Relaxed structures: amorphous Al56Y25Hf13Ta6 oxide

A learned potential made each cell by melting and quenching, and DFT then relaxed it at 0 K.

A cell of the glass, with its volume free (Al22Hf5O63Ta2Y10), relaxed in r2SCAN+rVV10:
102
Lattice="10.7412 0 0 0 10.7412 0 0 0 10.7412" pbc="T T T"
O 3.504 9.369 0.045
Al 1.777 8.83 0.121
O 1.202 10.517 0.062
O 0.004 8.176 0.196
O 4.332 6.562 0.286
Y 9.016 2.397 0.355
O 8.258 7.838 0.661
Al 1.49 3.671 0.901
O 3.273 3.861 0.923
Hf 6.563 6.811 1.049
O 5.671 4.755 1.094
O 1.103 5.346 1.146
Al 0.482 6.922 1.411
O 4.293 0.933 1.547
O 2.001 7.833 1.711
O 6.897 10.293 1.721
O 7.382 2.634 1.949
O 7.794 5.422 1.956
O 9.332 0.731 2.218
O 1.092 2.538 2.2
Y 9.208 9.157 2.203
Y 3.307 5.911 2.285
Al 6.543 4.111 2.528
Al 5.281 10.533 2.507
O 10.044 7.019 2.663
Al 7.612 1.115 2.839
Y 3.39 2.438 2.929
O 6.539 7.63 2.853
O 4.213 9.245 2.88
O 0.483 9.669 2.894
Al 8.977 5.752 3.206
O 9.76 4.149 3.428
O 4.864 4.276 3.441
Hf 0.292 0.884 3.453
Hf 2.381 9.128 3.475
O 2.327 0.545 3.731
O 5.988 0.871 3.701
O 2.212 4.597 3.666
Al 0.631 4.017 4.131
O 7.262 4.199 4.157
O 2.756 7.167 4.167
O 8.459 9.334 4.246
O 8.355 1.583 4.473
Al 8.656 3.276 4.554
Ta 7.03 8.034 4.733
O 8.367 6.347 4.77
O 0.551 2.434 4.854
O 3.681 2.536 5.077
Al 2.13 5.851 5.185
O 10.612 0.036 5.318
Al 4.514 4.045 5.265
O 0.49 5.328 5.349
O 5.901 6.585 5.427
O 5.741 9.262 5.355
O 2.584 9.399 5.548
Al 7.026 5.194 5.616
Y 6.464 0.722 5.863
Al 9.307 9.534 5.877
O 3.57 5.333 6
Y 2.633 0.96 6.061
Y 4.14 7.726 6.119
O 8.91 3.602 6.267
O 5.939 3.861 6.306
O 10.498 8.337 6.389
O 7.949 8.252 6.465
Y 10.075 1.779 6.627
Al 1.351 8.89 6.733
Y 9.757 6.19 6.846
O 8.486 0.061 6.871
O 2.065 7.228 6.931
O 4.603 0.799 7.035
O 7.608 5.571 7.248
O 1.427 2.401 7.576
O 1.477 10.307 7.773
O 6.924 1.656 8.012
Hf 7.023 3.836 8.239
O 0.645 5.287 8.217
O 4.711 7.826 8.193
Y 6.958 7.462 8.284
Al 2.033 6.354 8.476
Al 5.086 1.385 8.624
Al 1.464 3.812 8.637
Al 8.299 0.458 8.662
O 9.957 1.163 8.814
O 9.115 6.976 8.794
O 2.963 4.862 9.064
Hf 1.228 0.91 9.235
O 5.224 3.104 9.258
O 6.079 5.492 9.339
O 8.129 9.42 9.279
O 3.273 1.303 9.449
O 8.415 3.664 9.534
O 2.309 7.623 9.613
O 5.492 0.15 9.843
Al 4.227 8.016 9.904
Al 9.254 8.149 9.984
O 0.907 2.981 10.135
Ta 4.59 4.627 10.242
O 7.929 0.782 10.402
O 6.006 8.361 10.449
Al 6.87 10.046 10.619
Al 3.945 0.291 10.714

A cell of the glass, with its volume free (Al21Hf5O60Ta2Y9), relaxed in r2SCAN+rVV10:
97
Lattice="10.5116 0 0 0 10.5116 0 0 0 10.5116" pbc="T T T"
O 7.378 3.774 0.257
O 2.422 5.929 0.433
O 5.257 6.233 0.352
Al 6.784 5.343 0.878
O 10.158 7.137 0.939
O 3.782 8.988 0.935
O 8.973 9.165 0.929
O 10.332 4.229 1.025
Y 0.743 2.2 1.167
O 2.887 2.934 1.212
Hf 3.88 4.72 1.234
Y 7.431 0.116 1.289
Y 3.659 0.63 1.456
O 6.652 8.478 1.602
O 9.301 1.288 1.676
O 5.74 1.736 1.689
Al 8.295 7.654 1.724
Hf 0.854 5.784 1.844
Al 4.961 8.377 2.07
O 7.746 6.041 2.192
Y 0.374 9.109 2.32
O 5.686 4.348 2.363
O 1.617 0.39 2.613
O 2.679 5.074 2.912
O 1.665 7.499 2.872
O 4.564 6.913 2.992
Al 9.154 1.885 3.331
O 4.866 9.636 3.309
O 7.425 0.825 3.381
O 0.383 2.537 3.447
O 9.049 8.23 3.352
Hf 6.236 2.555 3.531
O 8.267 3.46 3.671
O 0.176 5.225 3.653
Y 6.444 5.845 3.838
Al 2.985 6.745 3.802
Al 0.979 0.952 4.229
O 9.685 0.635 4.532
O 4.552 2.527 4.53
Y 1.822 3.945 4.649
Al 9.349 4.609 4.558
Al 4.979 8.873 4.901
O 8.419 6.026 5.024
Al 9.187 7.598 4.993
O 3.314 8.285 5.161
Hf 7.731 0.113 5.339
O 2.051 1.859 5.341
O 7.096 2.016 5.41
O 2.723 5.922 5.368
O 5.848 7.334 5.35
O 1.352 9.994 5.382
O 0.318 7.452 5.606
O 6.34 4.553 5.807
O 5.829 10.016 5.902
O 10.332 3.988 6.018
O 8.544 8.808 6.114
Al 4.099 2.37 6.234
Ta 1.793 8.236 6.317
Al 6.114 6.107 6.582
Al 1.864 0.639 6.659
Al 6.881 3.099 6.734
O 3.228 3.83 6.805
Al 3.219 5.588 7.042
O 3.465 1.019 7.286
O 7.881 0.353 7.38
O 5.459 2.419 7.48
O 0.598 1.455 7.666
O 8.364 2.859 7.675
O 4.786 6.078 7.738
O 2.239 6.943 7.744
Ta 10.429 3.335 7.833
O 7.288 6.447 7.774
O 1.675 9.581 7.804
Al 8.519 9.185 7.875
Y 5.537 0.059 8.199
O 9.562 7.782 8.585
Al 8.544 1.328 8.747
O 1.431 3.926 8.652
Al 8.659 6.311 8.805
O 4.495 8.607 8.804
O 9.489 4.825 8.921
O 7.064 8.916 8.867
O 9.587 10.241 9.038
Al 0.857 0.056 9.107
Y 3.249 2.607 9.074
Hf 5.917 7.278 9.193
O 9.761 2.375 9.65
O 7.162 1.244 9.836
Y 2.723 7.88 9.851
O 4.645 1.124 9.988
O 1.86 1.099 10.089
O 4.809 3.755 10.153
Al 9.919 8.503 10.152
O 7.717 6.527 10.278
Al 9.086 3.854 10.382
O 1.007 9.171 10.386
Al 5.951 2.428 10.501

A cell of the glass, with its volume free (Al20Hf5O61Ta3Y9), relaxed in r2SCAN+rVV10:
98
Lattice="10.5936 0 0 0 10.5936 0 0 0 10.5936" pbc="T T T"
Al 7.019 0.221 0.192
O 7.143 3.901 0.33
O 0.993 8.884 0.28
O 3.073 1.78 0.438
Al 0.357 5.421 0.455
O 6.919 8.988 0.51
O 1.194 3.84 0.631
O 0.564 0.907 0.705
O 5.247 6.913 0.708
O 8.544 0.827 0.992
O 9.444 4.588 1.022
Hf 9.888 2.412 1.145
Al 8.002 7.688 1.071
Y 3.195 6.062 1.265
Ta 5.123 8.662 1.34
O 5.665 0.197 1.609
O 9.176 8.857 1.818
Al 2.27 1.625 2.033
O 0.819 6.415 1.958
O 3.398 8.101 2.232
O 5.212 4.639 2.338
Y 7.498 4.449 2.428
O 7.655 6.638 2.417
Y 0.928 8.677 2.463
O 2.212 10.522 2.549
O 0.879 2.316 2.905
O 8.905 2.838 2.947
O 2.517 4.747 3.033
O 3.658 2.154 3.078
O 5.919 8.368 3.127
Hf 5.462 0.895 3.463
Al 8.684 9.648 3.516
Al 1.146 5.775 3.598
Ta 4.163 4.013 3.7
O 10.347 9.995 3.844
Al 10.31 3.157 3.949
O 7.579 0.452 4.034
Al 7.043 7.151 4.022
O 5.908 2.803 4.136
O 0.01 4.772 4.325
Y 4.106 8.218 4.408
O 4.284 5.799 4.522
O 1.539 7.304 4.457
Y 1.348 0.616 4.589
O 4.384 10.379 4.58
O 8.128 8.438 4.729
O 7.694 5.593 4.754
O 10.147 1.945 5.219
Al 8.43 1.459 5.267
O 5.935 7.386 5.566
O 4.018 3.371 5.698
O 7.786 3.039 5.844
Al 5.894 2.957 5.956
O 1.512 9.569 6.076
Al 1.602 7.798 6.21
Al 7.313 8.194 6.342
O 3.378 7.63 6.432
Ta 8.053 4.892 6.508
Hf 4.306 5.732 6.539
O 1.826 1.597 6.622
O 6.019 4.594 6.645
O 2.391 4.973 6.824
O 8.549 0.723 6.858
O 9.882 4.41 6.898
O 5.924 1.5 6.96
Al 2.675 3.157 6.973
O 8.245 6.91 7.189
O 6.532 9.331 7.413
O 0.745 6.94 7.508
Al 1.894 10.489 7.54
Y 10.2 2.087 7.705
Al 0.71 5.155 7.762
Al 7.201 0.31 7.927
O 3.542 0.245 8.2
Y 4.477 8.644 8.201
Al 4.801 1.44 8.312
O 3.881 2.917 8.307
O 4.94 6.548 8.273
O 1.325 3.504 8.365
O 7.731 4.706 8.461
O 2.198 8.879 8.535
O 0.612 0.34 8.756
Al 8.938 6.853 8.841
O 10.081 5.476 9.307
Al 1.039 7.772 9.272
O 9.871 8.261 9.303
O 8.242 10.466 9.319
O 6.028 0.836 9.395
O 9.459 2.704 9.713
Y 5.946 5.362 9.828
Hf 2.638 3.374 9.96
Al 8.641 4.275 9.961
O 1.703 6.331 10.12
O 7.899 6.647 10.242
O 4.237 9.218 10.345
Y 2.441 10.387 10.335
O 3.97 4.65 10.446
Hf 9.88 10.13 10.368

A cell of the glass, with its volume free (Al22Hf5O63Ta2Y10), relaxed in r2SCAN+rVV10:
102
Lattice="10.5748 0 0 0 10.5748 0 0 0 10.5748" pbc="T T T"
Y 7.638 1.704 0.213
O 0.186 4.72 0.278
Al 7.665 4.882 0.358
Al 1.785 1.357 0.566
O 3.609 1.629 0.697
O 6.046 5.797 0.663
O 2.847 8.558 0.704
O 8.361 6.575 0.778
O 0.076 8.033 0.773
Al 3.297 6.887 1.14
O 6.6 8.704 1.07
Y 8.75 9.103 1.274
O 0.584 2.257 1.59
O 8.511 3.816 1.566
Al 10.257 3.783 1.666
O 4.232 4.273 1.78
O 1.725 0.193 2.005
O 2.212 5.83 2.024
O 8.985 0.809 2.061
O 6.341 1.598 2.249
Al 4.577 1.406 2.265
O 4.669 7.263 2.28
Al 2.866 9.497 2.253
O 4.483 10.169 2.403
Al 5.211 5.543 2.559
Al 5.732 8.832 2.623
Al 0.14 0.677 2.68
Y 0.55 6.974 2.801
O 0.177 4.552 3.122
O 10.104 9.42 3.104
O 2.195 8.287 3.242
O 7.471 9.428 3.285
Hf 2.466 4.417 3.527
O 3.825 2.314 3.597
Hf 7.696 1.075 3.661
O 6.497 5.227 3.679
O 9.18 6.989 3.972
Y 8.573 4.799 4.084
O 4.116 5.374 4.148
O 0.475 1.064 4.404
O 8.852 2.534 4.392
O 5.368 8.671 4.418
O 1.652 6.022 4.611
Ta 9.018 8.766 4.617
O 5.912 0.844 4.944
Y 3.404 7.607 4.92
Al 4.558 2.02 5.168
Al 10.559 2.672 5.229
O 1.696 3.386 5.226
O 2.837 9.874 5.24
Al 5.601 5.142 5.295
Al 1.19 10.367 5.411
O 8.222 10.488 5.357
O 0.104 8.962 5.567
O 9.971 4.38 5.747
Ta 6.323 9.634 5.759
O 7.587 8.119 5.877
O 5.047 3.536 5.989
O 7.305 4.942 6.143
O 5.095 6.549 6.311
O 3.659 1.436 6.533
Hf 0.916 5.623 6.469
O 2.096 7.541 6.71
O 4.746 9.262 6.911
O 10.516 2.018 6.962
Al 3.277 10.344 6.961
O 2.678 5.015 7.316
O 10.119 6.903 7.277
Al 0.597 8.415 7.346
O 1.466 10.437 7.256
Y 2.331 2.934 7.385
Y 8.721 3.612 7.516
Y 7.02 6.554 7.567
Al 5.604 3.437 7.719
O 6.887 9.898 7.723
O 6.996 2.462 7.869
O 9.825 9.581 7.868
Y 3.705 6.733 8.149
O 0.329 4.497 8.199
O 5.429 5.065 8.485
Hf 10.518 0.749 8.627
Al 8.292 9.461 8.635
Al 5.404 9.633 8.756
O 3.744 10.454 8.769
O 4.285 2.812 8.879
O 1.232 7.933 8.992
O 8.208 5.136 9.14
O 5.519 7.882 9.204
O 8.059 7.869 9.267
O 1.573 2.309 9.512
O 9.516 2.412 9.481
Al 0.31 3.538 9.617
Y 9.986 6.501 9.619
Al 4.385 1.231 9.704
O 5.901 0.413 9.953
O 8.792 10.492 9.961
O 3.489 5.994 10.218
O 1.063 10.563 10.159
Hf 4.706 4.355 10.382
Al 1.342 8.852 10.43
O 6.493 3.479 10.529
Al 6.743 7.358 10.557

A cell of the glass, with its volume free (Al22Hf5O63Ta2Y10), relaxed in r2SCAN+rVV10:
102
Lattice="10.8229 0 0 0 10.8229 0 0 0 10.8229" pbc="T T T"
Al 10.128 8.161 0.12
O 4.459 3.343 0.196
Al 0.798 3.655 0.319
O 6.397 9.559 0.3
O 1.93 5.02 0.401
Al 6.381 0.513 0.459
O 8.898 6.847 0.53
O 3.757 9.159 0.527
O 2.272 0.694 0.667
Al 1.617 6.659 1.103
Y 4.557 5.514 1.151
O 7.83 1.16 1.252
O 6.124 7.121 1.336
O 4.928 0.76 1.365
Al 5.243 8.631 1.395
O 9.944 9.266 1.406
O 0.04 2.8 1.622
O 3.16 6.893 1.931
Ta 3.193 10.498 1.897
O 5.988 4.144 2.012
Al 7.77 6.843 1.959
Hf 4.487 2.635 2.161
O 0.598 6.514 2.503
O 8.283 5.266 2.693
O 1.718 9.738 2.699
Al 10.808 9.718 2.785
Al 8.428 0.941 2.859
O 3.439 4.148 2.901
O 4.667 9.339 2.9
O 10.04 0.405 3.377
O 3.367 1.115 3.363
Al 10.61 2.789 3.352
Ta 7.213 3.853 3.374
O 5.964 2.268 3.525
O 8.762 2.62 3.476
O 8.037 7.669 3.458
Y 2.262 5.849 3.799
O 7.508 0.008 3.969
Y 9.893 6.519 4.096
O 10.758 4.403 4.158
O 5.478 6.956 4.259
O 10.526 8.823 4.332
Al 4.418 8.312 4.361
O 0.976 2.265 4.677
O 2.788 7.808 4.726
Al 2.379 1.204 4.875
Y 5.668 0.666 4.995
O 6.599 4.533 4.961
Al 7.034 7.304 5.034
Hf 9.075 10.164 5.189
Al 0.725 3.803 5.631
O 4.912 9.452 5.581
O 1.866 10.545 5.559
O 0.742 6.612 5.693
O 7.722 8.882 5.745
O 2.324 4.566 5.822
O 8.407 6.275 5.774
Hf 1.258 8.724 5.801
O 3.676 1.791 5.965
Y 4.695 4.002 6.209
O 8.705 0.816 6.397
O 6.476 2.348 6.416
Y 8.048 4.189 6.717
O 10.378 3.802 6.946
Al 2.084 6.197 6.938
O 6.208 7.387 6.86
O 10.23 9.418 6.933
Al 5.699 9.143 7.139
O 5.51 0.211 7.334
O 3.814 5.818 7.411
Y 8.534 7.743 7.547
O 2.075 7.974 7.501
Al 4.122 1.263 7.64
O 6.208 4.832 7.792
Hf 7.414 1.029 7.867
O 4.329 2.941 8.224
Al 5.377 6.459 8.214
O 1.279 5.418 8.324
O 7.193 9.584 8.269
O 7.895 2.941 8.529
Al 10.535 4.708 8.464
O 9.08 5.71 8.473
Al 10.138 10.135 8.639
O 4.865 8.415 8.729
O 3.215 0.384 8.808
O 9.111 0.668 9.12
Y 2.963 4.397 9.262
O 7.022 7.056 9.348
O 0.872 10.48 9.329
O 9.564 8.632 9.367
Y 2.608 8.964 9.357
Hf 5.979 3.595 9.489
Al 6.452 8.698 9.595
Al 1.907 0.994 9.808
O 6.43 1.52 9.848
O 1.593 2.694 9.841
O 4.806 5.552 9.77
Al 8.197 5.882 10.023
O 10.257 4.066 10.091
Y 8.845 2.394 10.454
O 7.444 4.41 10.604
O 1.048 7.748 10.698

A cell of the glass, with its volume free (Al22Hf5O64Ta3Y9), relaxed in r2SCAN+rVV10:
103
Lattice="10.779 0 0 0 10.779 0 0 0 10.779" pbc="T T T"
O 4.654 9.625 0.018
O 8.849 8.604 0.08
O 1.528 10.246 0.064
O 3.582 6.802 0.262
O 8.181 5.431 0.415
Y 10.278 0.646 0.47
O 8.968 2.481 0.484
O 6.171 2.329 0.71
Al 0.766 6.09 0.842
O 3.569 3.461 0.93
O 10.439 4.652 1.043
Al 7.603 1.368 1.092
Y 1.404 3.444 1.613
O 6.419 10.511 1.605
O 3.354 0.465 1.711
Al 9.416 8.46 1.745
O 2.458 8.622 1.727
Al 1.655 10.374 1.945
O 10.468 7.072 2.005
O 10.599 9.706 2.046
O 0.949 1.33 2.054
Al 3.35 6.99 2.098
Hf 5.279 3.605 2.223
O 1.883 5.845 2.241
Ta 4.7 10.005 2.169
O 6.785 4.839 2.53
O 4.822 8.142 2.455
O 8.509 1.063 2.592
Y 8.88 5.478 2.596
O 4.349 5.491 2.666
O 8.151 7.912 2.811
Y 6.042 6.659 3.528
O 6.396 2.314 3.609
Y 0.967 8.258 3.628
O 9.158 3.648 3.703
O 4.083 3.078 3.843
O 1.371 3.5 3.832
O 1.812 10.216 3.758
O 4.892 10.742 3.932
Ta 8.321 2.137 4.136
O 2.909 7.219 4.13
Y 2.879 4.903 4.279
Y 1.3 1.429 4.451
O 8.02 6.19 4.621
Al 8.274 7.976 4.682
O 6.634 8.664 4.749
O 9.856 1.318 5.026
O 9.961 8.394 5.05
Hf 5.102 2.006 5.234
Al 5.403 9.705 5.275
O 5.594 5.847 5.563
Al 3.042 7.584 5.843
O 3.218 1.157 5.872
O 7.365 2.322 5.977
O 1.542 8.484 6.126
O 4.068 8.958 6.112
Al 7.256 5.98 6.273
O 5.71 0.272 6.353
O 3.097 5.944 6.453
O 4.595 3.537 6.603
O 8.023 7.595 6.604
Al 10.696 8.036 6.622
Al 9.89 0.79 6.689
O 0.754 0.268 6.772
O 8.354 4.656 6.883
Hf 2.605 10.303 6.914
O 8.451 10.58 6.928
Al 4.722 5.356 7.068
O 0.02 6.347 7.124
Al 6.88 0.377 7.605
Al 7.983 3.014 7.608
Al 8.245 8.948 7.621
O 9.677 2.194 7.773
O 1.783 3.318 7.756
Al 9.499 5.481 7.887
Al 3.509 3.245 7.978
O 6.23 5.878 7.953
O 9.956 8.754 8.139
O 6.854 1.836 8.499
Y 1.764 5.9 8.499
O 2.663 7.874 8.501
Al 0.354 2.87 8.646
O 6.864 9.589 8.556
O 3.783 4.91 8.673
O 3.08 10.543 8.762
O 8.68 6.612 8.977
O 10.262 4.391 9.072
O 4.404 2.392 9.207
O 7.647 3.904 9.286
Al 9.828 7.801 9.662
Al 6.069 2.909 9.79
Ta 6.893 5.867 9.849
O 0.89 2.073 10.11
O 0.585 7.22 10.206
Hf 2.852 8.698 10.263
Y 2.984 1.207 10.421
O 5.512 4.669 10.523
O 1.85 4.962 10.511
O 8.103 0.207 10.616
Al 9.193 4.068 10.599
Al 3.665 4.994 10.601
O 6.413 7.478 10.573
Hf 6.779 9.46 10.6
